Relaxed surfaces of AlTaNb6 (R-3m)

Miller indices refer to the conventional cell with roughly a = 9.3 Å, c = 5.7 Å. A slab's termination, or an adsorbate's site, needn't be the most stable one. Unless it was free, the lattice is the bulk crystal's, which may come from another functional.

A (11-20) slab (3 Al, 18 Nb and 3 Ta atoms), relaxed in r2SCAN with the first 8 atoms held:
24
Lattice="5.6636 0 0 1.8879 5.3815 0 0 0 26.5513" pbc="T T F"
Nb 1.888 1.345 12.111
Nb 4.72 1.345 12.111
Nb 2.832 4.036 12.111
Nb 5.664 4.036 12.111
Al 0 0 14.441
Ta 2.832 0 14.441
Nb 0.944 2.691 14.441
Nb 3.776 2.691 14.441
Nb 4.779 1.285 7.551
Nb 1.951 1.383 7.554
Nb 5.6 3.999 7.554
Nb 2.772 4.097 7.551
Nb 0 0 9.772
Nb 2.832 0 9.788
Ta 0.944 2.691 9.791
Al 3.776 2.691 9.768
Nb 1.888 1.343 16.757
Nb 4.736 1.321 16.797
Nb 5.664 4.039 16.757
Nb 2.816 4.061 16.797
Nb 2.832 0 18.924
Ta 0.944 2.691 18.89
Nb 0 0 19.098
Al 3.776 2.691 19.128

A (10-11) slab (3 Al, 18 Nb and 3 Ta atoms), relaxed in r2SCAN with the first 8 atoms held:
24
Lattice="5.703 0 0 -1.9141 5.3722 0 0 0 26.4907" pbc="T T F"
Ta 0.977 1.385 12.086
Nb 3.828 1.385 12.086
Nb 0.02 4.071 12.086
Nb 2.871 4.071 12.086
Al 0.039 0.056 14.404
Nb 2.891 0.056 14.404
Nb -0.918 2.742 14.404
Nb 1.934 2.742 14.404
Nb 0.911 1.292 7.519
Nb 3.761 1.417 7.544
Nb 0.072 4.018 7.544
Ta 2.917 4.136 7.571
Al 1.911 2.709 9.75
Nb 0.031 0.044 9.762
Nb 2.878 0.034 9.777
Nb -0.934 2.722 9.777
Nb 0.975 1.382 16.741
Nb 3.843 1.419 16.714
Nb 0.046 4.096 16.714
Ta 2.912 4.129 16.769
Nb 2.937 0.06 18.851
Nb -0.929 2.787 18.851
Nb 0.085 0.12 19.029
Al 1.924 2.727 19.051

A (02-21) slab (4 Al, 24 Nb and 4 Ta atoms), relaxed in r2SCAN with the first 16 atoms held:
32
Lattice="6.5739 0 0 -0.0341 6.5738 0 0 0 26.4041" pbc="T T F"
Ta 1.626 1.635 10.737
Nb 4.913 1.635 10.737
Nb 1.609 4.922 10.737
Nb 4.896 4.922 10.737
Al 3.253 3.27 12.38
Nb 6.54 3.27 12.38
Nb 3.236 6.557 12.38
Nb 6.523 6.557 12.38
Nb 1.609 1.618 14.024
Nb 4.896 1.618 14.024
Nb 1.592 4.905 14.024
Ta 4.879 4.905 14.024
Nb 3.236 3.253 15.667
Nb 6.523 3.253 15.667
Nb 3.219 6.54 15.667
Al 6.506 6.54 15.667
Nb 1.78 1.79 7.58
Nb 4.757 1.779 7.561
Nb 1.754 4.766 7.561
Ta 4.784 4.809 7.603
Al 0.001 0.001 9.023
Nb 6.552 3.276 9.049
Nb 3.242 6.569 9.049
Nb 3.268 3.285 9.207
Ta 1.606 1.614 17.307
Nb 4.874 1.605 17.323
Nb 1.58 4.882 17.323
Nb 4.856 4.881 17.312
Nb 6.481 6.514 18.626
Nb 6.513 3.234 18.823
Nb 3.2 6.53 18.823
Al 3.22 3.237 18.867

A (10-10) slab (4 Al, 24 Nb and 4 Ta atoms), relaxed in r2SCAN with the first 16 atoms held:
32
Lattice="5.6636 0 0 0 9.321 0 0 0 24.3176" pbc="T T F"
Nb 1.888 2.33 10.141
Nb 4.72 2.33 10.141
Nb 1.888 6.991 10.141
Nb 4.72 6.991 10.141
Al 0 0 11.486
Ta 2.832 0 11.486
Nb 0 4.661 11.486
Nb 2.832 4.661 11.486
Nb 0.944 2.33 12.832
Nb 3.776 2.33 12.832
Nb 0.944 6.991 12.832
Nb 3.776 6.991 12.832
Nb 1.888 0 14.177
Nb 4.72 0 14.177
Al 1.888 4.661 14.177
Ta 4.72 4.661 14.177
Nb 5.54 2.414 7.609
Nb 5.54 6.907 7.609
Nb 2.647 2.339 7.658
Nb 2.647 6.982 7.658
Nb 1.052 0 8.785
Nb 3.845 0 8.769
Ta 1.018 4.661 8.818
Al 3.886 4.661 8.762
Nb 2.658 2.334 15.591
Nb 5.567 2.337 15.574
Nb 2.658 6.987 15.591
Nb 5.567 6.984 15.574
Ta 1.009 0 16.628
Nb 3.502 4.661 16.656
Al 3.815 0 16.761
Nb 0.891 4.661 16.752

A (01-12) slab (4 Al, 24 Nb and 4 Ta atoms), relaxed in r2SCAN with the first 16 atoms held:
32
Lattice="5.703 0 0 0 9.321 0 0 0 24.2524" pbc="T T F"
Nb 1.914 0 10.122
Ta 4.766 0 10.122
Al 1.914 4.661 10.122
Nb 4.766 4.661 10.122
Nb 0.02 2.33 11.458
Nb 2.871 2.33 11.458
Nb 0.02 6.991 11.458
Nb 2.871 6.991 11.458
Nb 0.977 0 12.794
Al 3.828 0 12.794
Ta 0.977 4.661 12.794
Nb 3.828 4.661 12.794
Nb 1.934 2.33 14.13
Nb 4.785 2.33 14.13
Nb 1.934 6.991 14.13
Nb 4.785 6.991 14.13
Al 5.698 0 7.569
Nb 0.271 4.661 7.635
Ta 2.93 4.661 7.604
Nb 2.819 0 7.679
Nb 1.127 2.345 8.706
Nb 3.911 2.327 8.74
Nb 1.127 6.976 8.706
Nb 3.911 6.994 8.74
Nb 2.837 4.661 15.42
Ta 2.783 0 15.486
Nb 5.688 0 15.492
Al 5.669 4.661 15.52
Nb 1.217 2.245 16.635
Nb 3.928 2.419 16.637
Nb 3.928 6.902 16.637
Nb 1.217 7.076 16.635

A (13-41) slab (5 Al, 30 Nb and 5 Ta atoms), relaxed in r2SCAN with the first 16 atoms held:
40
Lattice="6.5739 0 0 3.2187 10.3779 0 0 0 24.2693" pbc="T T F"
Nb 3.27 1.025 10.573
Nb 6.557 1.025 10.573
Ta 4.879 6.214 10.573
Nb 8.166 6.214 10.573
Nb 1.609 3.096 11.614
Nb 4.896 3.096 11.614
Nb 3.219 8.285 11.614
Al 6.506 8.285 11.614
Nb 3.236 5.167 12.655
Nb 6.523 5.167 12.655
Nb 4.845 10.356 12.655
Ta 8.132 10.356 12.655
Nb 3.253 2.05 13.696
Al 6.54 2.05 13.696
Nb 4.862 7.238 13.696
Nb 8.149 7.238 13.696
Al 6.564 0.002 7.624
Nb 6.498 10.306 7.649
Nb 8.073 5.087 7.653
Nb 4.974 5.195 7.679
Ta 1.673 1.994 8.514
Nb 4.828 1.977 8.465
Nb 3.218 7.041 8.457
Nb 6.534 7.221 8.514
Nb 6.526 4.13 9.522
Nb 4.841 9.3 9.515
Nb 8.166 9.303 9.534
Al 3.251 4.147 9.58
Ta 1.614 4.113 14.719
Nb 4.859 4.113 14.742
Nb 6.493 9.314 14.668
Nb 3.195 9.359 14.764
Nb 4.835 1.048 15.744
Nb 1.658 1.05 15.766
Al 3.204 6.183 15.847
Nb 6.53 6.246 15.829
Nb 6.512 2.966 16.49
Ta 4.902 8.329 16.504
Nb 8.09 8.353 16.553
Nb 3.237 3.197 16.657

A (32-51) slab (6 Al, 36 Nb and 6 Ta atoms), relaxed in r2SCAN with the first 16 atoms held:
48
Lattice="5.703 0 0 -1.8355 14.1502 0 0 0 24.5811" pbc="T T F"
Nb 0.957 0.494 10.97
Nb 3.809 0.494 10.97
Nb 0.039 7.569 10.97
Ta 2.891 7.569 10.97
Nb 0.02 3.017 11.85
Nb 2.871 3.017 11.85
Nb -0.898 10.092 11.85
Al 1.953 10.092 11.85
Nb 1.934 5.54 12.731
Nb 4.785 5.54 12.731
Ta 1.016 12.615 12.731
Nb 3.868 12.615 12.731
Al 1.914 0.988 13.611
Nb 4.766 0.988 13.611
Nb 0.996 8.063 13.611
Nb 3.848 8.063 13.611
Nb 2.802 4.521 7.632
Nb -0.201 4.626 7.734
Ta -0.63 11.581 7.721
Nb 2.173 11.764 7.651
Al -1.807 14.118 8.305
Nb 1.983 6.933 8.354
Nb -0.915 7.054 8.378
Nb 1.049 14.066 8.406
Nb 1.808 2.462 9.135
Ta 4.622 2.493 9.219
Nb 0.984 9.53 9.172
Nb 3.86 9.545 9.173
Nb 0.967 5.034 10.109
Al 3.836 5.061 10.129
Nb 2.963 12.109 10.133
Nb 0.122 12.069 10.158
Nb 3.827 3.484 14.444
Nb 0.031 10.603 14.432
Ta 0.987 3.526 14.467
Nb 2.835 10.605 14.466
Al 0.153 6.057 15.397
Nb 2.967 6.075 15.355
Nb -0.855 13.155 15.423
Nb 1.954 13.169 15.407
Ta -0.875 8.597 16.083
Nb 0.052 1.515 16.192
Nb 2.886 1.583 16.25
Nb 1.935 8.609 16.254
Nb 0.889 11.024 16.847
Nb 4.717 3.928 16.852
Nb 1.935 3.993 16.957
Al 3.755 11.026 16.988

A (12-32) slab (5 Al, 30 Nb and 5 Ta atoms), relaxed in r2SCAN with the first 16 atoms held:
40
Lattice="6.5739 0 0 -3.2528 10.4104 0 0 0 24.24" pbc="T T F"
Nb 1.678 4.151 10.563
Nb 4.965 4.151 10.563
Nb 0.051 9.356 10.563
Nb 3.338 9.356 10.563
Nb 0.034 2.065 11.601
Al 3.321 2.065 11.601
Ta -1.592 7.27 11.601
Nb 1.695 7.27 11.601
Nb 0.051 5.184 12.639
Nb 3.338 5.184 12.639
Nb -1.575 10.389 12.639
Nb 1.712 10.389 12.639
Ta 1.695 3.097 13.677
Nb 4.982 3.097 13.677
Nb 0.068 8.302 13.677
Al 3.355 8.302 13.677
Al 0.012 0 7.623
Nb 3.266 0.071 7.647
Nb 4.879 5.226 7.627
Ta 1.772 5.244 7.686
Nb 3.322 3.15 8.488
Nb 0.008 3.333 8.461
Nb -1.536 8.408 8.493
Nb 1.615 8.418 8.485
Nb 1.634 1.069 9.516
Ta 4.97 1.056 9.523
Nb 3.347 6.244 9.517
Al 0.028 6.229 9.571
Nb 3.337 1.009 14.644
Nb 0.049 0.969 14.741
Nb -1.551 6.236 14.7
Nb 1.696 6.227 14.715
Nb -1.508 9.291 15.747
Ta 1.664 9.309 15.713
Al 0.043 4.142 15.803
Nb 3.377 4.074 15.79
Nb 4.942 1.94 16.515
Nb 1.758 2.002 16.482
Nb 3.374 7.355 16.454
Nb 0.091 7.145 16.622

A (41-50) slab (6 Al, 36 Nb and 6 Ta atoms), relaxed in r2SCAN with the first 16 atoms held:
48
Lattice="5.6636 0 0 1.8879 14.2381 0 0 0 24.5883" pbc="T T F"
Nb 0.944 5.594 10.973
Nb 3.776 5.594 10.973
Nb 1.888 12.713 10.973
Nb 4.72 12.713 10.973
Ta 0.944 1.017 11.854
Al 3.776 1.017 11.854
Nb 1.888 8.136 11.854
Nb 4.72 8.136 11.854
Nb 1.888 3.56 12.735
Nb 4.72 3.56 12.735
Nb 2.832 10.679 12.735
Nb 5.664 10.679 12.735
Ta 2.832 6.102 13.615
Al 5.664 6.102 13.615
Nb 3.776 13.221 13.615
Nb 6.607 13.221 13.615
Nb 4.841 9.686 7.649
Nb 0.634 2.502 7.668
Nb 3.575 2.653 7.68
Nb 2.138 9.737 7.714
Al 1.852 5.045 8.298
Nb 5.628 12.1 8.352
Nb 2.828 12.183 8.374
Ta 4.685 5.006 8.463
Nb 5.773 7.591 9.135
Nb 4.748 0.441 9.191
Nb 1.876 0.457 9.171
Nb 2.979 7.603 9.191
Nb 2.777 3.035 10.133
Nb 5.599 3.001 10.147
Al 3.773 10.183 10.134
Ta 6.625 10.154 10.112
Nb 5.688 1.538 14.425
Nb 3.792 8.614 14.449
Nb 2.898 1.533 14.474
Nb 6.605 8.65 14.474
Ta 4.635 11.228 15.342
Nb 0.9 4.11 15.45
Nb 3.773 4.119 15.409
Al 1.77 11.203 15.397
Nb 2.801 13.754 16.129
Nb 1.848 6.66 16.201
Nb 4.682 6.685 16.249
Nb 5.678 13.773 16.256
Ta 4.84 1.994 16.821
Nb 2.983 9.129 16.874
Nb 5.682 9.159 16.939
Al 1.997 1.997 17.012
